Relaxed point defects in In8Te12S3 (C2/c)

Each is one defect in a periodic cell, named by the atoms that it adds and removes. Nearby atoms may have rearranged, and its site needn't be the most stable one. Unless it was free, the lattice is the bulk crystal's, which may come from another functional.

One Te vacancy (In32S12Te47, charge -4), loosely relaxed in r2SCAN+rVV10:
91
Lattice="-14.4234 0 -0.028 0 14.45 0 -6.9242 7.225 -14.2768" pbc="T T T"
S -10.619 7.267 -14.06
Te -14.131 12.93 -14.102
S -17.891 14.416 -14.07
Te -6.893 20.167 -14.099
Te -14.146 9.463 -13.984
Te -6.97 16.683 -13.883
In -8.893 13.156 -13.052
In -18.923 8.66 -13.002
In -16.101 20.307 -13.044
In -11.681 15.911 -12.949
Te -10.617 10.889 -12.828
In -19.337 12.662 -12.776
Te -17.825 18.051 -12.779
In -12.073 20.009 -12.806
Te -17.328 10.832 -12.521
In -8.366 9.287 -12.073
Te -10.213 18.108 -12.11
In -15.571 16.441 -12.028
Te -19.269 6.974 -10.823
Te -12.75 7.424 -10.752
S -6.907 10.799 -10.765
Te -12.087 14.24 -10.767
Te -9.094 7.016 -10.667
Te -15.71 7.398 -10.731
Te -16.378 14.159 -10.675
Te -5.396 14.543 -10.664
Te -8.366 14.609 -10.683
S -14.178 18.013 -10.729
In -5.491 9.273 -9.371
Te -10.926 10.865 -9.328
In -12.819 16.489 -9.302
Te -18.099 18.009 -9.308
Te -10.548 18.138 -8.65
In -16.298 5.55 -8.61
Te -17.74 10.808 -8.632
In -9.043 12.74 -8.649
In -12.266 5.973 -8.376
In -9.518 8.655 -8.431
In -16.613 15.819 -8.423
In -4.97 12.98 -8.296
S -17.747 7.25 -7.484
Te -6.996 16.669 -7.492
Te -14.476 9.557 -7.38
S -10.55 14.412 -7.391
Te -7.044 5.764 -7.301
Te -14.284 12.586 -7.338
Te -7.051 8.71 -7.004
Te -14.217 15.749 -6.988
Te -14.313 5.111 -6.787
S -10.923 7.375 -6.841
Te -7.125 12.159 -6.751
S -3.576 14.436 -6.824
In -4.551 5.849 -5.865
In -11.93 12.918 -5.89
In -9.09 15.807 -5.905
In -2.94 9.407 -5.758
Te -10.815 3.617 -5.664
In -5.068 16.151 -5.584
In -12.599 9.117 -5.426
Te -3.177 3.602 -4.954
Te -10.406 10.768 -4.998
In -8.511 5.171 -4.927
In -16.219 12.033 -4.937
Te -15.886 7.142 -3.696
Te -4.828 7.588 -3.704
S -7.128 3.605 -3.598
Te -13.001 6.996 -3.593
Te -8.759 14.254 -3.581
Te -5.692 14.251 -3.589
Te -12.128 14.588 -3.634
Te -9.112 7.451 -3.511
S -14.256 10.731 -3.531
Te -1.779 14.679 -3.535
Te -11.108 3.586 -2.299
In -5.736 5.301 -2.305
In -12.936 12.315 -2.234
Te -3.863 10.864 -2.087
In -1.893 8.986 -1.629
In -9.213 1.729 -1.535
Te -3.446 3.615 -1.548
Te -10.64 10.744 -1.5
In -9.631 5.758 -1.355
In -2.367 13.063 -1.385
In -5.15 1.369 -1.341
In -12.457 8.538 -1.301
Te -14.347 4.979 -0.402
Te -7.113 12.194 -0.37
S -3.426 7.29 -0.262
S -10.654 14.429 -0.28
Te -14.411 1.456 -0.223
Te -7.201 8.644 -0.152

One Te vacancy (In32S12Te47, charge -1, atomic moments summing to 0.6 μB), relaxed in r2SCAN+rVV10:
91
Lattice="-14.4234 0 -0.028 0 14.45 0 -6.9242 7.225 -14.2768" pbc="T T T"
Te -14.158 12.989 -14.134
S -17.949 14.358 -14.075
Te -14.215 9.42 -13.97
Te -7.059 16.71 -13.982
Te -6.911 20.022 -14.011
S -10.692 21.456 -13.968
In -18.964 8.641 -13.114
In -8.983 13.226 -13.115
In -16.182 20.297 -13.127
In -11.678 15.852 -12.98
Te -17.879 18.042 -12.863
Te -10.645 10.876 -12.742
In -19.527 12.591 -12.69
In -12.308 19.872 -12.544
Te -17.415 10.836 -12.426
Te -10.213 18.11 -12.308
In -8.36 9.272 -12.111
In -15.579 16.523 -12.088
S -6.882 10.859 -10.868
Te -19.179 7.033 -10.822
Te -15.932 7.38 -10.752
Te -8.88 6.987 -10.659
Te -12.88 7.444 -10.685
Te -16.333 14.235 -10.735
Te -12.083 14.273 -10.724
Te -8.472 14.644 -10.696
Te -5.505 14.613 -10.713
S -14.165 18.097 -10.747
In -5.521 9.35 -9.418
Te -10.922 10.849 -9.333
In -12.758 16.568 -9.342
Te -18.179 18.064 -9.329
Te -17.679 10.92 -8.938
In -16.283 5.484 -8.656
In -9.087 12.787 -8.637
Te -10.527 18.147 -8.559
In -9.455 8.638 -8.513
In -16.695 15.877 -8.512
In -12.278 5.937 -8.395
In -4.978 13.076 -8.367
Te -14.224 9.522 -7.484
Te -7.007 16.66 -7.46
S -17.784 7.214 -7.441
Te -7 5.782 -7.332
Te -14.296 12.959 -7.314
S -10.572 14.445 -7.324
Te -7 8.777 -7.033
Te -14.29 15.94 -7.009
S -10.77 7.254 -6.891
S -3.572 14.491 -6.865
Te -14.339 5.024 -6.78
Te -7.096 12.148 -6.834
In -16.374 8.663 -5.974
In -4.617 5.775 -5.796
In -9.049 15.753 -5.82
In -11.907 13.045 -5.721
In -12.31 8.857 -5.583
In -5.069 16.246 -5.557
Te -10.751 3.608 -5.52
Te -3.664 10.78 -5.321
Te -3.083 3.613 -4.973
Te -10.447 10.809 -4.961
In -15.865 12.407 -5
In -8.412 5.174 -4.933
S -6.965 3.621 -3.627
Te -13.114 7.039 -3.605
Te -8.948 7.488 -3.555
Te -4.925 7.485 -3.56
S -14.346 10.888 -3.615
Te -8.443 14.188 -3.61
Te -12.618 14.71 -3.618
Te -5.304 14.223 -3.55
Te -1.787 7.323 -3.436
Te -2.229 14.452 -3.268
Te -11.016 3.566 -2.312
In -5.664 5.167 -2.149
In -12.941 12.415 -2.143
In -1.793 9.875 -2.013
In -9.151 1.61 -1.654
Te -10.713 10.723 -1.571
Te -3.441 3.529 -1.418
In -9.646 5.852 -1.42
In -12.497 8.471 -1.288
In -5.149 1.244 -1.148
In -2.602 12.463 -1.057
Te -14.418 5.044 -0.435
Te -7.131 12.173 -0.371
S -10.703 14.411 -0.382
S -3.472 7.331 -0.324
Te -14.477 1.337 -0.239
Te -7.202 8.722 -0.189

One Te vacancy (In32S12Te47, charge -3, atomic moments summing to 0.6 μB), relaxed in r2SCAN+rVV10:
91
Lattice="-14.4234 0 -0.028 0 14.45 0 -6.9242 7.225 -14.2768" pbc="T T T"
Te -14.128 12.978 -14.133
S -17.908 14.407 -14.061
Te -6.889 20.154 -14.097
S -10.632 7.266 -14.044
Te -14.152 9.459 -13.983
Te -6.986 16.691 -13.886
In -18.92 8.657 -13.008
In -8.9 13.159 -13.04
In -16.108 20.296 -13.022
In -11.691 15.922 -12.929
Te -10.623 10.893 -12.812
In -19.367 12.644 -12.765
Te -17.839 18.051 -12.76
In -12.089 20.009 -12.778
Te -17.327 10.837 -12.553
In -8.361 9.288 -12.084
Te -10.214 18.116 -12.118
In -15.574 16.446 -12.028
Te -19.261 6.985 -10.815
S -6.894 10.815 -10.794
Te -12.12 14.237 -10.765
Te -9.088 7.025 -10.67
Te -15.724 7.406 -10.717
Te -12.761 7.429 -10.737
Te -16.39 14.167 -10.679
Te -5.395 14.544 -10.665
Te -8.361 14.625 -10.685
S -14.189 18.007 -10.707
In -5.491 9.293 -9.384
Te -10.917 10.88 -9.351
In -12.826 16.479 -9.283
Te -18.103 18.046 -9.297
Te -17.715 10.812 -8.688
In -9.045 12.765 -8.655
In -16.309 5.589 -8.578
Te -10.559 18.128 -8.631
In -12.271 5.96 -8.372
In -9.52 8.668 -8.446
In -16.632 15.835 -8.436
In -4.967 12.968 -8.307
Te -14.33 9.543 -7.481
Te -7.012 16.672 -7.501
S -17.788 7.286 -7.42
S -10.562 14.418 -7.387
Te -7.051 5.782 -7.324
Te -14.311 12.634 -7.298
Te -7.049 8.734 -7.023
Te -14.253 15.742 -6.967
S -10.899 7.362 -6.853
Te -14.319 5.094 -6.774
Te -7.125 12.154 -6.768
S -3.58 14.432 -6.837
In -16.923 9.342 -5.953
In -11.925 12.929 -5.868
In -9.091 15.801 -5.905
In -4.61 5.843 -5.82
Te -10.81 3.613 -5.641
In -5.067 16.151 -5.621
In -12.536 9.095 -5.438
Te -3.176 3.603 -4.987
Te -10.384 10.783 -5.008
In -8.521 5.21 -4.946
In -16.154 11.945 -4.827
Te -15.897 7.179 -3.735
S -7.109 3.653 -3.616
Te -13.006 7.003 -3.596
Te -4.957 7.521 -3.629
Te -8.69 14.263 -3.581
Te -5.669 14.255 -3.602
Te -12.16 14.607 -3.633
Te -1.903 14.582 -3.568
Te -9.201 7.463 -3.522
S -14.213 10.715 -3.523
Te -11.095 3.577 -2.307
In -5.739 5.238 -2.261
In -12.904 12.336 -2.227
Te -3.847 10.86 -2.144
Te -3.46 3.617 -1.554
In -1.928 8.954 -1.599
In -9.226 1.703 -1.519
Te -10.642 10.736 -1.48
In -9.652 5.766 -1.355
In -5.163 1.357 -1.328
In -12.466 8.534 -1.29
In -2.381 13.039 -1.328
Te -14.367 4.992 -0.411
Te -7.118 12.181 -0.354
S -10.659 14.407 -0.274
Te -14.41 1.446 -0.231
S -3.451 7.283 -0.246
Te -7.197 8.702 -0.165

One S vacancy (In32S11Te48, charge +2), loosely relaxed in r2SCAN+rVV10:
91
Lattice="-14.4234 0 -0.028 0 14.45 0 -6.9242 7.225 -14.2768" pbc="T T T"
Te -14.144 12.968 -14.117
S -17.816 14.54 -14.117
Te -6.95 20.146 -14.145
S -10.827 21.545 -14.095
Te -14.231 9.538 -13.925
Te -6.974 16.725 -13.934
In -16.181 20.447 -13.079
In -8.864 13.109 -13.027
In -19.244 12.846 -12.916
In -11.687 15.832 -12.934
In -9.205 8.606 -12.808
In -19.054 8.687 -12.845
Te -10.741 10.957 -12.83
Te -17.88 18.155 -12.825
In -12.463 19.6 -12.449
In -15.658 16.507 -12.162
Te -10.232 18.055 -12.154
Te -17.532 10.851 -12.089
Te -19.573 6.89 -10.818
Te -15.597 7.44 -10.718
Te -12.611 7.389 -10.728
Te -16.364 14.247 -10.716
Te -12.204 14.223 -10.738
Te -8.389 14.633 -10.715
Te -5.429 14.616 -10.731
S -14.195 18.074 -10.729
Te -9.197 6.935 -10.628
Te -10.878 10.915 -9.376
In -12.745 16.499 -9.276
Te -18.157 18.104 -9.307
In -15.892 5.175 -9.076
In -4.789 8.586 -8.665
Te -17.67 10.931 -8.63
In -9.159 12.917 -8.588
Te -10.526 18.142 -8.591
In -9.383 8.764 -8.54
In -16.742 15.865 -8.477
In -5.11 13.091 -8.381
In -12.208 5.984 -8.302
Te -14.175 9.527 -7.524
Te -7.015 16.711 -7.489
S -17.592 7.093 -7.398
Te -7.055 5.729 -7.303
Te -14.264 12.975 -7.348
S -10.6 14.563 -7.349
Te -14.32 15.941 -6.98
S -10.7 7.364 -6.901
Te -7.044 8.697 -6.93
S -3.616 14.422 -6.88
Te -14.344 5.055 -6.81
Te -7.171 12.16 -6.831
In -16.225 8.613 -5.901
In -4.634 5.737 -5.802
In -11.886 13.054 -5.787
In -9.07 15.884 -5.835
Te -10.828 3.656 -5.606
In -12.244 9.016 -5.624
Te -3.559 10.837 -5.598
In -5.086 16.132 -5.609
Te -3.159 3.55 -4.975
Te -10.345 10.897 -4.979
In -8.526 5.223 -4.918
In -15.705 12.43 -4.947
S -7.154 3.644 -3.583
Te -15.828 7.049 -3.6
Te -12.86 7.08 -3.63
Te -9.169 7.537 -3.563
Te -4.957 7.451 -3.628
S -14.31 10.861 -3.622
Te -5.744 14.261 -3.578
Te -12.242 14.734 -3.603
Te -8.71 14.313 -3.532
Te -2.036 14.692 -3.531
In -12.941 12.418 -2.261
Te -11.134 3.683 -2.212
In -5.772 5.203 -2.237
Te -3.92 10.784 -2.199
Te -3.504 3.601 -1.561
In -9.287 1.775 -1.488
In -2.012 8.916 -1.51
Te -10.652 10.86 -1.537
In -9.59 5.845 -1.417
In -2.434 12.969 -1.393
In -5.291 1.4 -1.313
In -12.426 8.641 -1.338
Te -14.341 4.944 -0.376
Te -7.172 12.286 -0.371
Te -14.442 1.448 -0.251
S -3.458 7.188 -0.249
Te -7.174 8.712 -0.182
S -10.795 14.552 -0.227

One S vacancy (In32S11Te48, charge -2), relaxed in r2SCAN+rVV10:
91
Lattice="-14.4234 0 -0.028 0 14.45 0 -6.9242 7.225 -14.2768" pbc="T T T"
Te -6.973 19.999 -14.161
S -10.651 7.223 -14.083
Te -14.129 12.971 -14.058
Te -7.053 16.933 -13.955
Te -14.183 9.475 -13.929
In -18.875 12.87 -13.165
In -8.812 13.163 -13.073
In -16.109 20.435 -13.058
In -11.654 15.901 -13
Te -17.823 18.157 -12.951
In -19.025 8.595 -12.936
Te -10.627 10.956 -12.842
In -12.139 19.961 -12.796
Te -10.228 18.115 -12.163
In -8.417 9.279 -12.123
In -15.566 16.617 -12.138
Te -17.495 10.695 -11.973
Te -16.372 14.275 -10.85
Te -5.308 14.582 -10.893
Te -19.529 6.897 -10.78
Te -12.119 14.26 -10.795
Te -8.283 14.678 -10.764
Te -9.305 7.067 -10.66
Te -15.58 7.419 -10.682
Te -12.592 7.392 -10.697
S -14.209 18.094 -10.717
S -7.106 10.791 -10.639
In -5.69 9.205 -9.362
In -12.751 16.55 -9.408
Te -11.007 10.932 -9.263
Te -18.205 18.085 -9.289
In -8.99 12.744 -8.804
In -16.316 5.533 -8.682
Te -17.773 10.75 -8.717
In -16.697 15.897 -8.568
Te -10.547 18.138 -8.577
In -5.026 13.048 -8.521
In -9.559 8.731 -8.42
In -12.275 5.923 -8.281
Te -14.228 9.408 -7.497
S -10.501 14.439 -7.455
Te -7.019 16.757 -7.492
S -17.813 7.191 -7.371
Te -14.256 12.942 -7.397
Te -7.163 5.722 -7.231
Te -14.293 15.909 -7.058
S -3.581 14.426 -6.979
Te -7.132 8.685 -6.946
Te -7.096 12.264 -6.859
Te -14.388 4.933 -6.796
S -10.84 7.322 -6.809
In -16.292 8.51 -5.86
In -11.826 13.01 -5.886
In -9.077 15.79 -5.913
In -4.72 5.813 -5.726
Te -3.602 10.773 -5.677
In -5.043 16.115 -5.683
Te -10.849 3.55 -5.529
In -12.405 9.038 -5.453
Te -10.343 10.832 -4.971
In -15.744 12.351 -5.027
Te -3.23 3.604 -4.924
In -8.601 5.172 -4.788
S -14.309 10.801 -3.703
Te -12.225 14.64 -3.662
Te -15.677 7.01 -3.579
Te -5.377 7.471 -3.603
Te -8.658 14.267 -3.578
Te -5.684 14.267 -3.616
Te -1.992 14.633 -3.577
S -7.182 3.563 -3.529
Te -12.624 7.097 -3.458
Te -9.484 7.372 -3.292
Te -11.158 3.529 -2.321
In -12.93 12.324 -2.283
In -5.831 5.161 -2.181
Te -3.919 10.77 -2.188
Te -10.588 10.879 -1.662
In -9.186 1.786 -1.574
In -1.935 8.931 -1.616
Te -3.481 3.62 -1.547
In -2.46 12.971 -1.39
In -5.21 1.353 -1.294
In -9.925 5.769 -0.907
In -12.115 8.373 -0.674
Te -14.236 5.125 -0.414
Te -7.149 12.248 -0.398
S -3.421 7.245 -0.29
S -10.682 14.525 -0.27
Te -14.456 1.433 -0.206
Te -7.187 8.676 -0.207

One S vacancy (In32S11Te48, charge -4), loosely relaxed in r2SCAN+rVV10:
91
Lattice="-14.4234 0 -0.028 0 14.45 0 -6.9242 7.225 -14.2768" pbc="T T T"
Te -6.927 20.088 -14.162
S -10.652 7.222 -14.091
Te -13.989 12.977 -14.001
Te -6.94 16.792 -13.984
Te -14.189 9.505 -13.929
In -8.81 13.17 -13.08
In -11.606 15.933 -13.101
In -16.112 20.472 -13.084
Te -17.763 18.149 -12.993
In -18.982 8.648 -12.916
Te -10.667 10.96 -12.874
In -18.92 13.198 -12.903
In -12.131 19.925 -12.765
Te -10.12 18.121 -12.331
In -15.52 16.607 -12.153
In -8.467 9.325 -12.101
Te -17.488 10.766 -11.996
Te -19.56 6.951 -10.775
Te -16.153 14.264 -10.827
Te -12.011 14.301 -10.834
S -14.13 18.118 -10.786
Te -9.236 7.044 -10.684
Te -12.605 7.379 -10.705
Te -15.628 7.461 -10.696
Te -8.727 14.684 -10.665
Te -5.749 14.73 -10.678
S -7.187 10.842 -10.574
In -12.704 16.586 -9.422
In -5.728 9.248 -9.327
Te -18.196 18.067 -9.295
Te -11.06 10.851 -9.193
Te -17.81 10.818 -8.784
In -8.984 12.593 -8.772
In -16.326 5.547 -8.714
In -16.689 15.864 -8.614
Te -10.503 18.139 -8.621
In -5.084 13.122 -8.507
In -9.55 8.661 -8.418
In -12.253 5.872 -8.322
Te -14.255 9.344 -7.497
S -10.536 14.384 -7.451
Te -7.052 16.743 -7.464
S -17.83 7.175 -7.376
Te -14.263 12.954 -7.403
Te -7.169 5.628 -7.239
Te -14.28 15.959 -7.09
S -3.548 14.424 -6.967
Te -7.14 8.663 -6.926
Te -14.388 4.896 -6.834
S -10.854 7.274 -6.821
Te -7.103 12.308 -6.786
In -11.857 12.975 -5.886
In -9.144 15.768 -5.916
In -16.317 8.485 -5.838
In -4.737 5.79 -5.738
Te -3.596 10.778 -5.708
In -5.054 16.053 -5.666
In -12.417 9.012 -5.454
Te -10.929 3.507 -5.438
Te -10.344 10.813 -4.978
In -15.741 12.332 -5.04
Te -3.256 3.575 -4.914
In -8.655 5.129 -4.817
S -14.288 10.779 -3.722
Te -12.209 14.61 -3.652
Te -15.638 6.969 -3.606
Te -5.425 7.454 -3.625
Te -5.755 14.247 -3.601
Te -1.9 14.622 -3.574
S -7.234 3.546 -3.502
Te -8.788 14.267 -3.549
Te -12.425 7.085 -3.44
Te -9.41 7.394 -3.414
Te -11.212 3.574 -2.402
In -12.932 12.287 -2.261
In -5.86 5.152 -2.181
Te -3.84 10.748 -2.202
Te -10.528 10.912 -1.753
In -9.188 1.88 -1.607
Te -3.486 3.61 -1.59
In -1.846 8.89 -1.647
In -2.428 12.976 -1.374
In -5.223 1.342 -1.3
In -9.93 5.81 -0.792
In -11.918 8.343 -0.646
Te -7.133 12.296 -0.404
Te -14.231 4.991 -0.313
S -3.396 7.224 -0.344
S -10.686 14.575 -0.285
Te -14.444 1.528 -0.178
Te -7.148 8.642 -0.23

One S vacancy (In32S11Te48, charge -1, atomic moments summing to 0.6 μB), loosely relaxed in r2SCAN+rVV10:
91
Lattice="-14.4234 0 -0.028 0 14.45 0 -6.9242 7.225 -14.2768" pbc="T T T"
Te -6.935 20.101 -14.163
S -10.643 7.207 -14.087
Te -14.207 13.003 -14.055
Te -7.019 16.83 -13.953
Te -14.171 9.455 -13.916
In -18.983 12.897 -13.135
In -8.852 13.138 -13.066
In -16.11 20.417 -13.054
In -11.67 15.887 -12.988
In -18.973 8.621 -12.948
Te -10.649 10.924 -12.809
Te -17.851 18.139 -12.836
In -12.117 19.951 -12.796
Te -10.207 18.086 -12.158
In -8.409 9.281 -12.093
In -15.549 16.609 -12.098
Te -17.483 10.781 -12.047
Te -5.348 14.61 -10.878
Te -19.473 6.949 -10.776
Te -12.125 14.242 -10.787
Te -16.375 14.275 -10.822
Te -8.322 14.667 -10.768
Te -9.274 7.048 -10.668
Te -15.594 7.422 -10.692
Te -12.616 7.389 -10.714
S -7.081 10.811 -10.653
S -14.183 18.105 -10.712
In -12.765 16.532 -9.395
In -5.666 9.244 -9.348
Te -10.997 10.914 -9.313
Te -18.189 18.106 -9.33
In -8.994 12.727 -8.8
In -16.319 5.561 -8.663
Te -17.764 10.8 -8.684
In -16.703 15.908 -8.553
Te -10.547 18.131 -8.598
In -5.036 13.083 -8.503
In -9.553 8.718 -8.434
In -12.284 5.93 -8.3
Te -14.237 9.413 -7.506
S -10.504 14.436 -7.472
Te -7.003 16.742 -7.5
S -17.82 7.21 -7.365
Te -14.249 12.95 -7.391
Te -7.142 5.722 -7.247
Te -7.126 8.688 -6.953
S -3.584 14.446 -6.961
Te -14.291 15.913 -7.044
Te -7.1 12.265 -6.854
Te -14.381 4.93 -6.801
S -10.848 7.32 -6.826
In -16.288 8.514 -5.856
In -11.81 13.001 -5.896
In -9.065 15.77 -5.934
In -4.717 5.812 -5.722
Te -3.586 10.794 -5.657
In -5.053 16.117 -5.651
Te -10.835 3.551 -5.595
In -12.395 9.079 -5.482
Te -10.322 10.834 -5.005
In -15.708 12.359 -5.01
Te -3.226 3.606 -4.939
In -8.588 5.154 -4.817
S -14.266 10.793 -3.701
Te -15.689 6.978 -3.589
Te -5.38 7.46 -3.59
Te -8.696 14.278 -3.567
Te -5.722 14.255 -3.609
Te -12.153 14.621 -3.641
Te -1.947 14.645 -3.577
S -7.195 3.55 -3.523
Te -12.619 7.071 -3.527
Te -9.453 7.396 -3.365
In -12.898 12.312 -2.267
Te -11.151 3.591 -2.248
In -5.862 5.154 -2.159
Te -3.875 10.766 -2.203
In -9.163 1.83 -1.576
In -1.947 8.877 -1.601
Te -3.511 3.617 -1.52
Te -10.629 10.769 -1.515
In -2.428 12.982 -1.399
In -5.212 1.335 -1.294
In -9.964 5.88 -0.951
In -12.24 8.331 -0.865
Te -14.291 5.009 -0.406
Te -7.148 12.206 -0.383
S -3.459 7.218 -0.287
S -10.663 14.516 -0.278
Te -14.44 1.442 -0.203
Te -7.205 8.714 -0.2

One S vacancy (In32S11Te48, charge -3, atomic moments summing to 0.6 μB), relaxed in r2SCAN+rVV10:
91
Lattice="-14.4234 0 -0.028 0 14.45 0 -6.9242 7.225 -14.2768" pbc="T T T"
Te -6.974 20.004 -14.163
S -10.65 7.218 -14.096
Te -14.119 12.991 -14.089
Te -7.048 16.928 -13.96
Te -14.159 9.483 -13.908
In -18.795 12.937 -13.07
In -8.762 13.232 -12.989
In -11.664 15.839 -12.957
In -16.113 20.416 -12.996
In -19.052 8.588 -12.889
Te -10.623 10.985 -12.853
Te -17.804 18.111 -12.873
In -12.127 19.91 -12.81
In -8.429 9.324 -12.138
In -15.5 16.564 -12.123
Te -10.236 18.059 -12.114
Te -17.483 10.664 -11.943
Te -19.682 14.655 -11.002
Te -16.036 14.198 -10.808
Te -12.259 14.195 -10.798
Te -5.264 6.911 -10.719
Te -9.279 7.077 -10.66
Te -15.541 7.434 -10.682
Te -12.455 7.378 -10.717
Te -8.595 14.788 -10.711
S -14.162 18.119 -10.744
S -7.152 10.82 -10.607
In -12.772 16.517 -9.409
Te -18.183 18.065 -9.374
In -5.722 9.245 -9.319
Te -11.013 10.911 -9.28
In -8.983 12.74 -8.88
In -16.298 5.524 -8.754
Te -17.779 10.763 -8.77
In -5.029 13.11 -8.675
In -16.711 15.839 -8.655
Te -10.549 18.1 -8.579
In -9.545 8.745 -8.392
In -12.268 5.892 -8.314
Te -14.218 9.395 -7.532
S -10.527 14.433 -7.454
Te -7.014 16.762 -7.462
S -17.808 7.17 -7.411
Te -14.262 12.991 -7.406
Te -7.168 5.725 -7.168
Te -14.32 15.958 -7.058
S -3.577 14.398 -7.03
Te -7.136 8.714 -6.895
Te -7.066 12.318 -6.933
Te -14.399 4.928 -6.831
S -10.831 7.282 -6.822
In -16.306 8.528 -5.919
In -11.837 12.982 -5.922
In -9.098 15.778 -5.927
In -4.684 5.787 -5.745
Te -3.595 10.802 -5.726
In -5.037 16.03 -5.67
Te -10.862 3.544 -5.544
In -12.384 9.002 -5.502
Te -3.228 3.553 -4.955
Te -10.358 10.818 -5.008
In -15.737 12.359 -5.046
In -8.641 5.181 -4.739
S -14.305 10.812 -3.721
Te -15.711 7.058 -3.597
Te -5.237 7.469 -3.614
Te -5.792 14.256 -3.596
Te -12.126 14.596 -3.632
Te -1.821 14.67 -3.592
S -7.205 3.586 -3.492
Te -12.735 7.112 -3.48
Te -8.845 14.28 -3.548
Te -9.534 7.38 -3.276
Te -11.175 3.539 -2.282
In -12.917 12.269 -2.262
In -5.801 5.179 -2.197
Te -3.921 10.826 -2.165
In -1.992 8.942 -1.572
Te -10.585 10.859 -1.559
In -9.215 1.793 -1.492
Te -3.461 3.615 -1.547
In -2.434 13.028 -1.435
In -5.211 1.354 -1.314
In -9.946 5.773 -0.891
In -12.136 8.331 -0.701
Te -7.171 12.262 -0.386
Te -14.199 5.147 -0.326
S -3.419 7.221 -0.276
Te -14.45 1.46 -0.198
Te -7.166 8.69 -0.235
S -10.704 14.504 -0.207

One interstitial In atom (In33S12Te48, charge +1), loosely relaxed in r2SCAN+rVV10:
93
Lattice="-14.4234 0 -0.028 0 14.45 0 -6.9242 7.225 -14.2768" pbc="T T T"
Te -14.147 12.947 -14.131
S -17.872 14.43 -14.076
Te -6.925 20.195 -14.126
S -10.662 7.216 -14.027
Te -14.207 9.459 -13.939
Te -6.977 16.669 -13.922
In -16.133 20.321 -13.08
In -18.914 8.704 -13.04
In -8.906 13.116 -13.038
In -11.738 15.847 -12.932
Te -10.646 10.86 -12.807
In -19.333 12.72 -12.807
Te -17.885 18.084 -12.842
In -12.165 20.004 -12.758
Te -17.422 10.846 -12.154
In -8.355 9.318 -12.1
In -15.623 16.495 -12.069
Te -10.294 18.079 -12.122
Te -19.172 7.038 -10.777
Te -9.099 7.025 -10.713
Te -15.812 7.369 -10.706
Te -12.866 7.396 -10.728
S -6.953 10.836 -10.735
Te -16.375 14.209 -10.698
Te -12.137 14.191 -10.741
Te -8.443 14.62 -10.703
Te -5.48 14.609 -10.726
S -14.266 18.039 -10.664
In -6.98 19.081 -10.742
In -5.579 9.313 -9.354
In -12.848 16.472 -9.35
Te -10.954 10.82 -9.33
Te -18.18 18.036 -9.289
In -16.223 5.405 -8.669
In -9.076 12.727 -8.678
Te -10.557 18.074 -8.656
Te -17.748 10.872 -8.628
In -9.459 8.666 -8.463
In -16.708 15.832 -8.459
In -12.296 5.882 -8.43
In -5.083 13.12 -8.363
Te -14.204 9.482 -7.509
Te -7.012 16.643 -7.516
S -17.722 7.164 -7.431
S -10.564 14.399 -7.405
Te -7.04 5.743 -7.306
Te -14.286 12.922 -7.315
Te -7.039 8.703 -6.978
Te -14.29 15.877 -6.961
S -10.784 7.202 -6.927
Te -14.308 4.962 -6.765
Te -7.144 12.139 -6.798
S -3.617 14.442 -6.84
In -16.268 8.536 -5.931
In -9.076 15.74 -5.912
In -4.608 5.759 -5.805
In -11.869 12.969 -5.81
Te -10.807 3.547 -5.677
In -12.268 8.877 -5.645
Te -3.598 10.783 -5.627
In -5.104 16.184 -5.586
Te -3.149 3.561 -4.958
Te -10.389 10.777 -4.967
In -8.542 5.125 -4.938
In -15.752 12.374 -4.923
S -7.099 3.586 -3.622
Te -15.884 7.026 -3.582
Te -12.923 7.004 -3.615
Te -9.188 7.43 -3.568
Te -4.981 7.429 -3.611
S -14.382 10.818 -3.551
Te -8.608 14.234 -3.579
Te -5.652 14.24 -3.588
Te -12.233 14.657 -3.629
Te -2.048 14.663 -3.52
In -12.941 12.366 -2.263
Te -11.101 3.579 -2.216
In -5.748 5.151 -2.229
Te -3.924 10.805 -2.179
In -9.196 1.7 -1.567
Te -3.468 3.562 -1.518
In -2.004 8.948 -1.523
Te -10.68 10.769 -1.549
In -9.631 5.774 -1.378
In -5.223 1.324 -1.264
In -12.438 8.531 -1.308
In -2.448 12.991 -1.337
Te -14.36 4.945 -0.399
Te -7.142 12.172 -0.376
S -10.684 14.447 -0.294
Te -14.417 1.48 -0.231
S -3.475 7.234 -0.247
Te -7.219 8.69 -0.17
